Relaxed structures from a DFT study of an adlayer of SiH3 on Si-terminated MnP-type RhSi(011) (axes b < a < c)

They can include metastable forms and reference structures, such as a clean host or a free molecule. Learned potentials proposed many of the starting structures, and made any amorphous part.

A slab (H42Rh48Si62), relaxed in rev-vdW-DF2 with the first 48 atoms held:
152
Lattice="13.2151 0 0 -5.5688 11.9845 0 0 0 25" pbc="T T F"
Si 12.645 1.027 6
Si 5.431 1.414 6
Si 7.949 4.023 6
Si 0.735 4.41 6
Si 3.253 7.019 6
Si 9.255 7.406 6
Si -1.443 10.016 6
Si 4.559 10.403 6
Rh 10.353 0.718 6.726
Rh 1.421 2.201 6.726
Rh 5.657 3.714 6.726
Rh 9.94 5.197 6.726
Rh 0.961 6.71 6.726
Rh 5.244 8.194 6.726
Rh -3.735 9.707 6.726
Rh 0.548 11.19 6.726
Rh 3.475 0.243 6.992
Rh 7.711 1.756 6.992
Rh -1.221 3.239 6.992
Rh 3.015 4.752 6.992
Rh 7.298 6.235 6.992
Rh -1.681 7.748 6.992
Rh 2.602 9.231 6.992
Rh 6.838 10.744 6.992
Si 3.701 2.543 7.718
Si 9.702 2.93 7.718
Si -0.995 5.539 7.718
Si 5.006 5.926 7.718
Si 7.524 8.535 7.718
Si 0.31 8.922 7.718
Si 2.828 11.531 7.718
Si -4.386 11.918 7.718
Si 0.161 2.173 8.795
Si 6.162 2.559 8.795
Si 8.68 5.169 8.795
Si 1.466 5.556 8.795
Si 3.984 8.165 8.795
Si -3.23 8.552 8.795
Si -0.712 11.161 8.795
Si 5.289 11.548 8.795
Rh 6.848 0.35 9.521
Rh 11.084 1.863 9.521
Rh 2.152 3.346 9.521
Rh 6.388 4.859 9.521
Rh -2.544 6.343 9.521
Rh 1.692 7.856 9.521
Rh 5.975 9.339 9.521
Rh -3.004 10.852 9.521
Rh -0.488 4.375 9.738
Rh 3.749 5.923 9.745
Rh 4.225 1.402 9.755
Rh 8.437 2.918 9.788
Rh 8.045 7.395 9.802
Rh -0.953 8.909 9.792
Rh 3.36 10.381 9.771
Rh 7.578 11.919 9.811
Si 1.08 10.064 10.416
Si 9.128 0.712 10.466
Si 1.959 1.084 10.516
Si 4.411 3.715 10.5
Si 10.438 4.099 10.457
Si -0.28 6.685 10.476
Si 5.745 7.08 10.464
Si 8.26 9.704 10.49
Si 5.566 0.314 11.591
Si 11.583 0.741 11.601
Si 0.958 3.385 11.613
Si 6.877 3.722 11.604
Si 9.441 6.345 11.598
Si 2.212 6.681 11.634
Si 4.762 9.32 11.592
Si -2.513 9.781 11.611
Rh 2.996 4.505 12.247
Rh 2.414 8.977 12.244
Rh 3.243 0.083 12.294
Rh 7.578 1.457 12.313
Rh 11.791 3.056 12.253
Rh 7.125 6.026 12.339
Rh 0.247 5.551 12.433
Rh -1.82 7.516 12.366
Rh -0.26 10.008 12.432
Rh 6.725 10.507 12.351
Rh 0.609 1.115 12.538
Rh 9.16 4.046 12.53
Rh 4.066 11.504 12.506
Rh 4.957 2.501 12.551
Rh 4.529 7.086 12.555
Rh 8.78 8.588 12.593
Si 1.791 11.131 13.267
Si 9.801 1.881 13.427
Si 2.696 2.331 13.422
Si 5.122 4.876 13.424
Si -1.957 5.212 13.401
Si 0.405 7.836 13.419
Si -4.261 10.982 13.437
Si 6.531 8.239 13.455
H 3.925 11 14.126
H 0.239 0.987 14.188
H 4.783 1.934 14.153
Si -0.352 2.608 14.245
H 8.822 3.766 14.167
H 4.326 6.793 14.194
H 8.674 8.221 14.249
Si 6.498 1.929 14.341
Si 8.177 5.373 14.304
Si 3.117 8.039 14.281
Si -2.815 8.174 14.301
Si 5.628 11.074 14.32
Si -1.011 10.607 14.543
H 0.709 3.59 14.65
H 9.306 6.238 14.789
H -2.381 9.716 14.784
H 1.703 11.097 14.765
H 11.535 0.389 14.964
H 2.434 6.945 15.033
H 6.841 3.184 15.053
H -1.484 11.896 15.121
H 3.633 8.984 15.312
H 6.307 0.923 15.432
H 12.125 2.3 15.494
H 5.415 10.181 15.487
H 7.587 4.92 15.586
H -2.791 7.748 15.717
H -0.265 10.02 15.704
Si 9.531 1.539 15.814
Si 2.397 2.27 15.821
Si 4.863 4.666 15.798
Si -1.999 4.955 15.816
Si 0.46 7.617 15.816
Si -4.35 10.825 15.841
H 9.022 0.132 15.936
Si 6.463 7.968 15.857
H 4.608 3.214 16.025
H 1.12 1.521 16.072
H 10.135 3.956 16.067
H 3.648 5.437 16.203
H 0.81 6.207 16.17
H 7.597 7.058 16.222
H 5.186 7.273 16.201
H 8.845 9.373 16.201
H 8.446 2.425 16.348
H -0.724 4.425 16.383
H -0.868 7.906 16.442
H 7.601 11.425 16.375
H 3.458 1.5 16.544
H 2.203 3.597 16.47
H 1.426 8.55 16.475
H -2.357 6.14 16.641
H -3.195 11.391 16.592
H 5.959 5.015 16.746
H 10.684 1.664 16.751
H 6.567 9.116 16.795

A slab (H42Rh48Si62), relaxed in rev-vdW-DF2 with the first 48 atoms held:
152
Lattice="13.2151 0 0 -5.5688 11.9845 0 0 0 25" pbc="T T F"
Si 12.645 1.027 6
Si 5.431 1.414 6
Si 7.949 4.023 6
Si 0.735 4.41 6
Si 3.253 7.019 6
Si 9.255 7.406 6
Si -1.443 10.016 6
Si 4.559 10.403 6
Rh 10.353 0.718 6.726
Rh 1.421 2.201 6.726
Rh 5.657 3.714 6.726
Rh 9.94 5.197 6.726
Rh 0.961 6.71 6.726
Rh 5.244 8.194 6.726
Rh -3.735 9.707 6.726
Rh 0.548 11.19 6.726
Rh 3.475 0.243 6.992
Rh 7.711 1.756 6.992
Rh -1.221 3.239 6.992
Rh 3.015 4.752 6.992
Rh 7.298 6.235 6.992
Rh -1.681 7.748 6.992
Rh 2.602 9.231 6.992
Rh 6.838 10.744 6.992
Si 3.701 2.543 7.718
Si 9.702 2.93 7.718
Si -0.995 5.539 7.718
Si 5.006 5.926 7.718
Si 7.524 8.535 7.718
Si 0.31 8.922 7.718
Si 2.828 11.531 7.718
Si -4.386 11.918 7.718
Si 0.161 2.173 8.795
Si 6.162 2.559 8.795
Si 8.68 5.169 8.795
Si 1.466 5.556 8.795
Si 3.984 8.165 8.795
Si -3.23 8.552 8.795
Si -0.712 11.161 8.795
Si 5.289 11.548 8.795
Rh 6.848 0.35 9.521
Rh 11.084 1.863 9.521
Rh 2.152 3.346 9.521
Rh 6.388 4.859 9.521
Rh -2.544 6.343 9.521
Rh 1.692 7.856 9.521
Rh 5.975 9.339 9.521
Rh -3.004 10.852 9.521
Rh -0.453 4.409 9.748
Rh 8.033 7.365 9.733
Rh -0.946 8.93 9.732
Rh 7.558 11.893 9.735
Rh 4.225 1.397 9.802
Rh 8.452 2.935 9.813
Rh 3.743 5.915 9.795
Rh 3.355 10.396 9.805
Si 5.754 7.091 10.449
Si 8.257 9.687 10.441
Si 9.138 0.724 10.486
Si 1.932 1.055 10.488
Si 4.411 3.714 10.489
Si 10.49 4.073 10.506
Si -0.285 6.726 10.467
Si 1.051 10.079 10.472
Si 5.639 0.348 11.612
Si 11.619 0.843 11.623
Si 0.897 3.321 11.623
Si 6.886 3.73 11.614
Si 9.472 6.368 11.616
Si 2.196 6.718 11.605
Si 4.734 9.334 11.615
Si -2.473 9.72 11.624
Rh -1.711 7.529 12.192
Rh 6.729 10.511 12.233
Rh 7.605 1.514 12.346
Rh -1.419 3.16 12.269
Rh 7.098 6.048 12.269
Rh 2.431 9.008 12.313
Rh -2.251 11.979 12.346
Rh 0.676 1.046 12.436
Rh 2.874 4.471 12.358
Rh 8.769 8.543 12.397
Rh 4.925 2.53 12.548
Rh 9.128 4.088 12.535
Rh 0.267 5.572 12.529
Rh 4.476 7.039 12.518
Rh 4.109 11.558 12.542
Rh -0.134 10.096 12.564
Si -2.006 5.323 13.349
Si 9.919 1.965 13.388
Si 5.14 4.876 13.445
Si 0.379 7.885 13.401
Si 6.554 8.241 13.359
Si -4.288 10.818 13.357
Si 1.9 11.203 13.448
Si 2.653 2.142 13.454
H 4.667 2.145 14.148
H 4.247 6.673 14.131
H 8.846 3.923 14.192
H 0.12 5.511 14.199
Si 8.203 5.562 14.249
H 4.128 11.237 14.207
Si 5.872 11.297 14.23
Si 6.455 1.904 14.327
Si 1.489 4.484 14.312
Si 3.252 8.121 14.304
H -0.186 10.002 14.254
Si -1.663 10.813 14.32
H 12.01 0.64 14.642
H 9.22 6.592 14.645
H 0.612 3.353 14.763
H -2.394 9.581 14.761
H 5.898 0.863 15.24
H 6.919 3.008 15.217
H 2.527 7.186 15.218
H 4.061 9.002 15.194
H 7.56 5.128 15.511
H 1.989 5.181 15.522
H 5.741 10.499 15.468
H -1.278 11.588 15.524
Si 10.327 2.034 15.747
Si -2.072 5.598 15.719
Si 2.295 1.952 15.84
Si 4.944 4.574 15.849
Si 6.437 7.923 15.767
Si 0.407 8.146 15.783
Si -4.381 10.518 15.755
Si 2.082 11.43 15.832
H 0.978 1.245 15.93
H 11.631 2.754 15.908
H 5.315 6.952 15.946
H 8.835 9.037 15.947
H 8.1 0.875 15.953
H 4.531 3.139 15.981
H -2.104 7.064 16.004
H 1.526 9.12 15.998
H -0.826 5.029 16.331
H 7.662 7.247 16.289
H -0.819 8.84 16.289
H 9.258 2.832 16.429
H 9.975 4.99 16.42
H 3.829 5.399 16.403
H 3.197 10.62 16.422
H 7.602 11.088 16.378
H 10.448 0.732 16.471
H 3.355 1.143 16.512
H -3.241 11.054 16.547
H 2.163 3.205 16.636
H 0.697 6.962 16.644
H 6.154 9.049 16.7
H 0.868 11.289 16.688
H 6.105 4.736 16.769

A slab (H42Rh48Si62), relaxed in rev-vdW-DF2 with the first 48 atoms held:
152
Lattice="13.2151 0 0 -5.5688 11.9845 0 0 0 25" pbc="T T F"
Si 12.645 1.027 6
Si 5.431 1.414 6
Si 7.949 4.023 6
Si 0.735 4.41 6
Si 3.253 7.019 6
Si 9.255 7.406 6
Si -1.443 10.016 6
Si 4.559 10.403 6
Rh 10.353 0.718 6.726
Rh 1.421 2.201 6.726
Rh 5.657 3.714 6.726
Rh 9.94 5.197 6.726
Rh 0.961 6.71 6.726
Rh 5.244 8.194 6.726
Rh -3.735 9.707 6.726
Rh 0.548 11.19 6.726
Rh 3.475 0.243 6.992
Rh 7.711 1.756 6.992
Rh -1.221 3.239 6.992
Rh 3.015 4.752 6.992
Rh 7.298 6.235 6.992
Rh -1.681 7.748 6.992
Rh 2.602 9.231 6.992
Rh 6.838 10.744 6.992
Si 3.701 2.543 7.718
Si 9.702 2.93 7.718
Si -0.995 5.539 7.718
Si 5.006 5.926 7.718
Si 7.524 8.535 7.718
Si 0.31 8.922 7.718
Si 2.828 11.531 7.718
Si -4.386 11.918 7.718
Si 0.161 2.173 8.795
Si 6.162 2.559 8.795
Si 8.68 5.169 8.795
Si 1.466 5.556 8.795
Si 3.984 8.165 8.795
Si -3.23 8.552 8.795
Si -0.712 11.161 8.795
Si 5.289 11.548 8.795
Rh 6.848 0.35 9.521
Rh 11.084 1.863 9.521
Rh 2.152 3.346 9.521
Rh 6.388 4.859 9.521
Rh -2.544 6.343 9.521
Rh 1.692 7.856 9.521
Rh 5.975 9.339 9.521
Rh -3.004 10.852 9.521
Rh -0.465 4.399 9.732
Rh 7.557 11.902 9.721
Rh 4.226 1.398 9.812
Rh 8.446 2.917 9.823
Rh 3.745 5.915 9.815
Rh 8.039 7.38 9.767
Rh -0.943 8.899 9.764
Rh 3.345 10.385 9.795
Si 8.258 9.708 10.386
Si 9.138 0.702 10.522
Si 1.925 1.078 10.456
Si 4.407 3.71 10.505
Si 10.486 4.066 10.483
Si -0.255 6.69 10.487
Si 5.759 7.08 10.459
Si 1.038 10.083 10.491
Si 5.657 0.368 11.61
Si 11.608 0.834 11.612
Si 0.902 3.369 11.615
Si 6.888 3.728 11.616
Si 9.434 6.308 11.592
Si 2.203 6.725 11.604
Si 4.728 9.342 11.606
Si -2.452 9.731 11.553
Rh -1.405 3.152 12.232
Rh 6.744 10.506 12.166
Rh 3.306 0.016 12.33
Rh 7.124 6.038 12.323
Rh -1.815 7.511 12.267
Rh 2.428 9.028 12.293
Rh 0.667 1.083 12.391
Rh 7.595 1.503 12.408
Rh 2.861 4.5 12.395
Rh 8.801 8.535 12.391
Rh 9.142 4.037 12.54
Rh 4.502 7.059 12.532
Rh 4.913 2.559 12.58
Rh 0.263 5.646 12.609
Rh -0.153 10.11 12.606
Rh 4.143 11.568 12.594
Si -4.324 10.863 13.216
Si 6.597 8.259 13.345
Si 5.143 4.894 13.441
Si -1.985 5.211 13.412
Si 9.985 1.952 13.453
Si 2.623 2.147 13.466
Si 0.411 7.928 13.467
Si 1.936 11.186 13.481
H 8.79 3.67 14.136
H 4.698 2.288 14.23
H 4.471 6.931 14.2
Si 5.985 11.254 14.227
Si 8.133 5.344 14.294
H 0.155 5.507 14.297
Si 3.127 8.01 14.284
Si -2.881 8.204 14.316
H -0.347 9.97 14.325
Si -1.659 10.98 14.296
H 4.299 11.068 14.256
Si 6.357 1.762 14.366
Si 1.474 4.444 14.351
H 12.086 0.619 14.621
H 0.59 3.278 14.686
H -2.603 9.778 14.72
H -4.412 10.863 14.722
H 9.202 6.233 14.855
H 2.369 6.921 14.97
H 5.739 0.589 15.071
H -1.694 7.827 15.155
H 3.713 8.902 15.31
H 6.79 2.701 15.441
H 9.303 8.191 15.402
H 7.522 4.743 15.501
H 6.122 10.453 15.479
H 2.013 4.99 15.627
Si 6.637 8.216 15.745
H -1.567 11.48 15.69
Si 10.289 1.747 15.838
Si 4.883 4.774 15.839
Si -2.058 5.126 15.814
H 1.313 0.703 15.943
Si 2.339 1.794 15.86
Si 0.399 8.045 15.903
Si 1.996 11.284 15.885
H 7.034 6.796 16.045
H 4.035 3.566 16.051
H 10.29 0.305 16.238
H 7.832 0.734 16.207
H 11.617 2.295 16.239
H 9.986 4.275 16.166
H -0.8 4.494 16.325
H 4.111 5.973 16.301
H 1.695 8.655 16.338
H 7.677 9.093 16.354
H 3.595 1.313 16.517
H 0.367 6.675 16.495
H 5.361 8.433 16.486
H 3.106 10.508 16.515
H 9.209 2.401 16.64
H -2.261 6.383 16.592
H -0.627 8.902 16.581
H 0.706 10.943 16.552
H 1.837 2.923 16.691
H 6.034 4.623 16.774

A slab (H42Rh48Si62), relaxed in rev-vdW-DF2 with the first 48 atoms held:
152
Lattice="13.2151 0 0 -5.5688 11.9845 0 0 0 25" pbc="T T F"
Si 12.645 1.027 6
Si 5.431 1.414 6
Si 7.949 4.023 6
Si 0.735 4.41 6
Si 3.253 7.019 6
Si 9.255 7.406 6
Si -1.443 10.016 6
Si 4.559 10.403 6
Rh 10.353 0.718 6.726
Rh 1.421 2.201 6.726
Rh 5.657 3.714 6.726
Rh 9.94 5.197 6.726
Rh 0.961 6.71 6.726
Rh 5.244 8.194 6.726
Rh -3.735 9.707 6.726
Rh 0.548 11.19 6.726
Rh 3.475 0.243 6.992
Rh 7.711 1.756 6.992
Rh -1.221 3.239 6.992
Rh 3.015 4.752 6.992
Rh 7.298 6.235 6.992
Rh -1.681 7.748 6.992
Rh 2.602 9.231 6.992
Rh 6.838 10.744 6.992
Si 3.701 2.543 7.718
Si 9.702 2.93 7.718
Si -0.995 5.539 7.718
Si 5.006 5.926 7.718
Si 7.524 8.535 7.718
Si 0.31 8.922 7.718
Si 2.828 11.531 7.718
Si -4.386 11.918 7.718
Si 0.161 2.173 8.795
Si 6.162 2.559 8.795
Si 8.68 5.169 8.795
Si 1.466 5.556 8.795
Si 3.984 8.165 8.795
Si -3.23 8.552 8.795
Si -0.712 11.161 8.795
Si 5.289 11.548 8.795
Rh 6.848 0.35 9.521
Rh 11.084 1.863 9.521
Rh 2.152 3.346 9.521
Rh 6.388 4.859 9.521
Rh -2.544 6.343 9.521
Rh 1.692 7.856 9.521
Rh 5.975 9.339 9.521
Rh -3.004 10.852 9.521
Rh -0.447 4.411 9.747
Rh 8.033 7.365 9.734
Rh -0.942 8.934 9.737
Rh 7.56 11.89 9.736
Rh 4.224 1.396 9.793
Rh 8.45 2.933 9.848
Rh 3.742 5.924 9.787
Rh 3.357 10.399 9.81
Si 4.404 3.731 10.447
Si 8.258 9.685 10.444
Si 9.14 0.718 10.502
Si 1.937 1.046 10.498
Si 10.501 4.072 10.502
Si -0.283 6.727 10.466
Si 5.756 7.092 10.453
Si 1.057 10.076 10.472
Si 5.647 0.337 11.628
Si 11.643 0.831 11.615
Si 0.915 3.302 11.627
Si 6.885 3.729 11.619
Si 9.472 6.365 11.62
Si 2.197 6.714 11.605
Si 4.738 9.333 11.617
Si -2.473 9.719 11.63
Rh -1.712 7.518 12.191
Rh 6.733 10.506 12.24
Rh -1.403 3.157 12.252
Rh 2.886 4.47 12.326
Rh 7.101 6.037 12.272
Rh 2.437 9.001 12.313
Rh 0.692 1.041 12.448
Rh 7.639 1.527 12.446
Rh 4.922 2.499 12.448
Rh 8.766 8.535 12.399
Rh -2.23 11.973 12.376
Rh 9.136 4.08 12.531
Rh 0.272 5.558 12.522
Rh 4.482 7.037 12.516
Rh -0.132 10.074 12.558
Rh 4.119 11.559 12.553
Si -1.994 5.315 13.348
Si 10.014 1.97 13.387
Si 5.115 4.843 13.423
Si 0.373 7.866 13.4
Si 6.555 8.23 13.363
Si -4.279 10.809 13.359
Si 1.9 11.159 13.445
Si 2.73 2.126 13.464
H 7.879 1.699 14.034
H 4.271 6.693 14.138
H 8.89 3.956 14.2
H 0.151 5.508 14.19
H -0.187 9.986 14.25
H 4.134 11.234 14.218
Si 5.876 11.277 14.242
Si 1.499 4.439 14.29
Si 8.196 5.555 14.255
Si 3.239 8.096 14.307
Si -1.667 10.781 14.331
Si 6.123 2.065 14.35
H 12.016 0.615 14.669
H 0.6 3.329 14.746
H 9.217 6.575 14.662
H -2.397 9.54 14.75
H 5.705 0.928 15.215
H 2.501 7.144 15.193
H 4.018 8.978 15.223
H 6.769 3.069 15.251
H 2.005 5.136 15.498
H 7.539 5.119 15.509
H 5.739 10.469 15.474
H -1.291 11.533 15.551
Si -2.064 5.564 15.72
Si 2.309 1.938 15.838
Si 10.324 2.006 15.762
Si 4.898 4.572 15.821
Si 6.431 7.901 15.772
Si 0.399 8.115 15.781
Si -4.381 10.496 15.754
Si 2.006 11.437 15.838
H 1.002 1.206 15.888
H 4.457 3.131 15.9
H 5.319 6.913 15.94
H 8.822 9.013 15.937
H 7.971 0.889 16.011
H 11.632 2.698 15.988
H -2.104 7.024 16.03
H 1.522 9.082 16.001
H -0.82 4.987 16.33
H 7.658 7.235 16.298
H -0.822 8.811 16.295
H 9.235 2.801 16.414
H 9.98 4.941 16.403
H 3.792 5.39 16.404
H 3.12 10.637 16.438
H 7.603 11.07 16.376
H 10.388 0.683 16.453
H 3.362 1.13 16.523
H 0.687 6.921 16.629
H -3.241 11.015 16.558
H 0.77 11.236 16.647
H 2.134 3.172 16.656
H 6.127 9.016 16.712
H 6.056 4.674 16.753

A slab (H48Rh48Si64), relaxed in rev-vdW-DF2 with the first 48 atoms held:
160
Lattice="13.2151 0 0 -5.5688 11.9845 0 0 0 25" pbc="T T F"
Si 12.645 1.027 6
Si 5.431 1.414 6
Si 7.949 4.023 6
Si 0.735 4.41 6
Si 3.253 7.019 6
Si 9.255 7.406 6
Si -1.443 10.016 6
Si 4.559 10.403 6
Rh 10.353 0.718 6.726
Rh 1.421 2.201 6.726
Rh 5.657 3.714 6.726
Rh 9.94 5.197 6.726
Rh 0.961 6.71 6.726
Rh 5.244 8.194 6.726
Rh -3.735 9.707 6.726
Rh 0.548 11.19 6.726
Rh 3.475 0.243 6.992
Rh 7.711 1.756 6.992
Rh -1.221 3.239 6.992
Rh 3.015 4.752 6.992
Rh 7.298 6.235 6.992
Rh -1.681 7.748 6.992
Rh 2.602 9.231 6.992
Rh 6.838 10.744 6.992
Si 3.701 2.543 7.718
Si 9.702 2.93 7.718
Si -0.995 5.539 7.718
Si 5.006 5.926 7.718
Si 7.524 8.535 7.718
Si 0.31 8.922 7.718
Si 2.828 11.531 7.718
Si -4.386 11.918 7.718
Si 0.161 2.173 8.795
Si 6.162 2.559 8.795
Si 8.68 5.169 8.795
Si 1.466 5.556 8.795
Si 3.984 8.165 8.795
Si -3.23 8.552 8.795
Si -0.712 11.161 8.795
Si 5.289 11.548 8.795
Rh 6.848 0.35 9.521
Rh 11.084 1.863 9.521
Rh 2.152 3.346 9.521
Rh 6.388 4.859 9.521
Rh -2.544 6.343 9.521
Rh 1.692 7.856 9.521
Rh 5.975 9.339 9.521
Rh -3.004 10.852 9.521
Rh 4.219 1.392 9.796
Rh 8.44 2.914 9.796
Rh -0.477 4.388 9.796
Rh 3.744 5.91 9.796
Rh 8.042 7.384 9.796
Rh -0.952 8.907 9.796
Rh 3.346 10.38 9.796
Rh 7.567 11.903 9.796
Si 9.127 0.709 10.466
Si 1.93 1.085 10.466
Si 4.431 3.705 10.466
Si 10.449 4.082 10.466
Si -0.265 6.702 10.466
Si 5.753 7.078 10.466
Si 8.254 9.698 10.466
Si 1.057 10.074 10.466
Si 5.616 0.334 11.582
Si 11.588 0.739 11.582
Si 0.92 3.33 11.582
Si 6.892 3.735 11.583
Si 9.439 6.326 11.582
Si 2.196 6.731 11.582
Si 4.743 9.322 11.582
Si -2.5 9.728 11.583
Rh 3.295 0.019 12.336
Rh 7.585 1.498 12.336
Rh -1.401 3.015 12.336
Rh 2.889 4.494 12.336
Rh 7.118 6.011 12.337
Rh -1.807 7.49 12.336
Rh 2.422 9.008 12.336
Rh 6.712 10.486 12.336
Rh 0.658 1.05 12.516
Rh 4.934 2.536 12.516
Rh 9.177 4.045 12.516
Rh 0.238 5.533 12.516
Rh 4.481 7.042 12.516
Rh 8.757 8.529 12.516
Rh -0.215 10.038 12.516
Rh 4.061 11.525 12.516
Si 9.832 1.899 13.431
Si 2.712 2.226 13.431
Si 5.136 4.895 13.431
Si -1.984 5.223 13.431
Si 0.44 7.892 13.431
Si 6.535 8.219 13.431
Si -4.256 10.888 13.431
Si 1.839 11.215 13.431
H 0.329 0.853 14.185
H 4.895 2.156 14.185
H 8.848 3.849 14.185
H 0.199 5.152 14.185
H 4.152 6.845 14.185
H 8.718 8.148 14.185
H -0.544 9.841 14.185
H 4.022 11.144 14.185
Si 6.579 2.18 14.311
Si -0.358 2.392 14.311
Si 1.884 5.177 14.311
Si 8.161 5.387 14.311
Si -2.813 8.173 14.311
Si 3.465 8.384 14.311
Si 5.707 11.169 14.311
Si -1.231 11.38 14.311
H 5.496 0.207 14.762
H 11.524 0.577 14.761
H 0.8 3.204 14.762
H 6.827 3.573 14.762
H 9.319 6.199 14.762
H 2.132 6.57 14.761
H 4.623 9.196 14.761
H -2.565 9.566 14.762
H 6.568 1.478 15.615
H 12.225 2.087 15.615
H 1.872 4.476 15.615
H 7.529 5.081 15.615
H -2.824 7.471 15.615
H 2.833 8.079 15.615
H 5.697 10.468 15.615
H -1.863 11.074 15.615
Si 9.584 1.668 15.82
Si 2.607 1.905 15.821
Si 4.889 4.665 15.821
Si -2.089 4.901 15.821
Si 0.192 7.661 15.82
Si 6.43 7.897 15.82
Si -4.503 10.657 15.821
Si 1.734 10.893 15.821
H 9.175 0.229 15.918
H 1.473 0.928 15.919
H 4.481 3.224 15.918
H 9.993 3.923 15.918
H -0.217 6.221 15.918
H 5.296 6.92 15.918
H 8.303 9.217 15.918
H 0.601 9.915 15.918
H 3.81 1.202 16.366
H 8.439 2.464 16.365
H -0.886 4.198 16.366
H 3.744 5.459 16.366
H 7.634 7.194 16.365
H -0.953 8.457 16.366
H 2.938 10.19 16.366
H 7.567 11.453 16.366
H 10.714 1.788 16.785
H 2.241 2.981 16.785
H 6.019 4.784 16.785
H -2.458 5.976 16.785
H 1.322 7.781 16.785
H 6.064 8.972 16.785
H -3.373 10.776 16.785
H 1.366 11.968 16.785

A slab (H48Rh48Si64), relaxed in rev-vdW-DF2 with the first 48 atoms held:
160
Lattice="13.2151 0 0 -5.5688 11.9845 0 0 0 25" pbc="T T F"
Si 12.645 1.027 6
Si 5.431 1.414 6
Si 7.949 4.023 6
Si 0.735 4.41 6
Si 3.253 7.019 6
Si 9.255 7.406 6
Si -1.443 10.016 6
Si 4.559 10.403 6
Rh 10.353 0.718 6.726
Rh 1.421 2.201 6.726
Rh 5.657 3.714 6.726
Rh 9.94 5.197 6.726
Rh 0.961 6.71 6.726
Rh 5.244 8.194 6.726
Rh -3.735 9.707 6.726
Rh 0.548 11.19 6.726
Rh 3.475 0.243 6.992
Rh 7.711 1.756 6.992
Rh -1.221 3.239 6.992
Rh 3.015 4.752 6.992
Rh 7.298 6.235 6.992
Rh -1.681 7.748 6.992
Rh 2.602 9.231 6.992
Rh 6.838 10.744 6.992
Si 3.701 2.543 7.718
Si 9.702 2.93 7.718
Si -0.995 5.539 7.718
Si 5.006 5.926 7.718
Si 7.524 8.535 7.718
Si 0.31 8.922 7.718
Si 2.828 11.531 7.718
Si -4.386 11.918 7.718
Si 0.161 2.173 8.795
Si 6.162 2.559 8.795
Si 8.68 5.169 8.795
Si 1.466 5.556 8.795
Si 3.984 8.165 8.795
Si -3.23 8.552 8.795
Si -0.712 11.161 8.795
Si 5.289 11.548 8.795
Rh 6.848 0.35 9.521
Rh 11.084 1.863 9.521
Rh 2.152 3.346 9.521
Rh 6.388 4.859 9.521
Rh -2.544 6.343 9.521
Rh 1.692 7.856 9.521
Rh 5.975 9.339 9.521
Rh -3.004 10.852 9.521
Rh 4.218 1.395 9.797
Rh 8.44 2.919 9.799
Rh -0.474 4.396 9.801
Rh 3.748 5.92 9.793
Rh 8.048 7.386 9.788
Rh -0.948 8.914 9.795
Rh 3.341 10.371 9.826
Rh 7.567 11.905 9.798
Si 5.773 7.082 10.434
Si 9.122 0.713 10.475
Si 1.928 1.091 10.465
Si 4.422 3.711 10.473
Si 10.451 4.081 10.463
Si -0.269 6.708 10.461
Si 8.251 9.701 10.465
Si 1.06 10.063 10.5
Si 5.609 0.351 11.58
Si 11.585 0.737 11.588
Si 0.934 3.338 11.591
Si 6.877 3.744 11.589
Si 9.425 6.321 11.576
Si 2.18 6.744 11.597
Si 4.728 9.321 11.597
Si -2.505 9.74 11.581
Rh 3.288 0.033 12.334
Rh 7.585 1.515 12.339
Rh -1.4 3.02 12.337
Rh 7.113 6.021 12.315
Rh -1.827 7.494 12.31
Rh 6.702 10.479 12.34
Rh 2.886 4.516 12.362
Rh 4.441 7.022 12.438
Rh 0.65 1.054 12.517
Rh 4.934 2.551 12.524
Rh 9.17 4.043 12.512
Rh 0.22 5.532 12.511
Rh 8.753 8.537 12.506
Rh 2.4 9.029 12.471
Rh -0.229 10.057 12.525
Rh 4.056 11.525 12.526
Si 9.838 1.901 13.433
Si 2.709 2.244 13.43
Si -1.997 5.216 13.423
Si 0.326 7.876 13.432
Si 6.521 8.191 13.418
Si -4.264 10.895 13.427
Si 1.813 11.291 13.428
Si 5.096 4.954 13.463
H 2.351 8.984 14.135
H 0.33 0.858 14.184
H 4.894 2.188 14.196
H 8.85 3.858 14.181
H 0.201 5.158 14.18
H 8.744 8.169 14.191
H -0.557 9.873 14.194
H 4.028 11.119 14.192
Si 6.58 2.205 14.317
Si -0.347 2.406 14.309
Si 1.892 5.226 14.307
Si 8.153 5.399 14.294
Si -2.807 8.183 14.297
Si 5.709 11.155 14.321
Si -1.251 11.407 14.316
Si 3.794 8.091 14.383
H 9.313 6.215 14.743
H 2.07 6.646 14.703
H 5.472 0.234 14.775
H 11.526 0.563 14.776
H 0.808 3.226 14.763
H 6.848 3.584 14.782
H 4.617 9.251 14.797
H -2.559 9.574 14.753
H 6.567 1.481 15.611
H 12.24 2.085 15.61
H 1.912 4.548 15.625
H 7.53 5.1 15.604
H -2.752 7.47 15.595
H 5.744 10.446 15.623
H -1.896 11.104 15.615
H 3.341 7.592 15.705
Si 9.605 1.658 15.825
Si 2.607 1.927 15.822
Si 4.903 4.679 15.849
Si -2.096 4.908 15.812
Si 0.242 7.669 15.834
Si 6.531 7.864 15.806
Si -4.514 10.683 15.818
Si 1.732 10.908 15.809
H 9.233 0.209 15.94
H 1.492 0.924 15.904
H 4.407 3.261 15.897
H 9.97 3.956 15.946
H 5.482 6.782 15.857
H 8.251 9.253 15.902
H 0.537 10.006 15.901
H -0.073 6.217 16.023
H -0.887 4.2 16.337
H 2.909 10.099 16.263
H 3.811 1.236 16.385
H 8.447 2.436 16.368
H 7.759 7.22 16.364
H 7.573 11.493 16.374
H 3.806 5.494 16.458
H -0.875 8.434 16.473
H 1.48 7.904 16.627
H 10.734 1.82 16.784
H 2.198 2.992 16.781
H 6.058 4.678 16.794
H -2.411 6.003 16.773
H 6.032 8.874 16.784
H -3.385 10.755 16.788
H 1.463 11.964 16.827
